Relaxed surfaces of PbSiF6 (C2/c)

Miller indices refer to the conventional cell with roughly a = 9.2 Å, b = 4.7 Å, c = 9.1 Å, beta = 102.7°. A slab's termination, or an adsorbate's site, needn't be the most stable one. Unless it was free, the lattice is the bulk crystal's, which may come from another functional.

A (111) slab (36 F, 6 Pb and 6 Si atoms), relaxed in r2SCAN+rVV10:
48
Lattice="5.1464 0 0 0.3758 10.2791 0 0 0 24.6655" pbc="T T F"
F 5.166 7.845 7.27
F 0.301 4.196 7.434
F 1.546 2.089 7.684
F 2.298 8.482 7.882
F 4.367 2.264 8.337
Pb 3.638 5.899 8.498
F 0.466 9.898 8.494
Si 0.644 3.121 8.649
Si 0.827 8.251 8.659
F 1.197 6.603 8.9
Pb 2.876 0.477 9.074
F 2.066 3.971 9.079
F 4.522 8.023 9.534
F 4.933 4.141 9.755
F 0.959 2.085 9.989
F 1.625 8.617 10.149
F 3.061 5.925 10.842
F 3.402 2.103 11.051
F 4.533 0.028 11.313
F 5.334 6.309 11.574
F 2.231 0.223 11.878
Pb 1.321 3.78 12.035
F 3.62 7.853 12.187
Si 3.654 1.042 12.333
Si 3.842 6.182 12.333
F 4.064 4.511 12.479
Pb 1.216 8.584 12.63
F 5.077 1.862 12.787
F 2.349 6.055 13.092
F 2.775 2.057 13.353
F 4.281 10.261 13.614
F 4.622 6.439 13.824
F 0.911 3.746 14.517
F 1.202 0 14.677
F 2.75 8.223 14.911
F 3.161 4.341 15.132
Pb 4.432 1.608 15.592
F 0.47 8.393 15.587
F 1.34 5.761 15.766
Si 1.71 4.113 16.006
Si 1.893 9.243 16.017
F 2.07 2.466 16.171
Pb 4.045 6.465 16.168
F 3.317 10.1 16.329
F 0.239 3.882 16.783
F 0.991 10.275 16.981
F 2.236 8.168 17.232
F 2.517 4.519 17.396

A (10-1) slab (36 F, 6 Pb and 6 Si atoms), relaxed in r2SCAN+rVV10 with the first 16 atoms held:
48
Lattice="4.7162 0 0 0 11.424 0 0 0 24.2803" pbc="T T F"
F 0.441 3.592 10.781
F 1.917 9.304 10.781
F 2.519 4.687 11.209
F 4.555 10.399 11.209
F 1.854 0.088 11.763
F 0.504 5.8 11.763
Pb 3.907 1.426 12.14
Si 1.179 4.282 12.14
Pb 3.167 7.138 12.14
Si 1.179 9.994 12.14
F 1.854 2.765 12.518
F 0.504 8.477 12.518
F 4.555 3.878 13.072
F 2.519 9.59 13.072
F 1.917 4.973 13.5
F 0.441 10.685 13.5
F 4.347 0.641 7.297
F 2.727 6.353 7.297
F 2.287 1.948 7.579
F 0.071 7.66 7.579
F 4.343 2.931 8.186
F 2.731 8.643 8.186
Si 3.561 1.438 8.513
Si 3.513 7.15 8.513
Pb 1.654 4.255 8.682
Pb 0.705 9.967 8.682
F 4.314 5.683 8.925
F 2.76 11.395 8.925
F 0.092 1.01 9.594
F 2.267 6.722 9.594
F 2.801 2.205 9.876
F 4.273 7.917 9.876
F 2.801 0.648 14.404
F 4.273 6.36 14.404
F 0.092 1.843 14.687
F 2.267 7.555 14.687
F 2.76 2.882 15.355
F 4.314 8.594 15.355
Pb 0.705 4.31 15.598
Pb 1.654 10.022 15.598
Si 3.561 1.415 15.767
Si 3.513 7.127 15.767
F 2.731 5.634 16.094
F 4.343 11.346 16.094
F 2.287 0.905 16.701
F 0.071 6.617 16.701
F 4.347 2.212 16.983
F 2.727 7.924 16.983
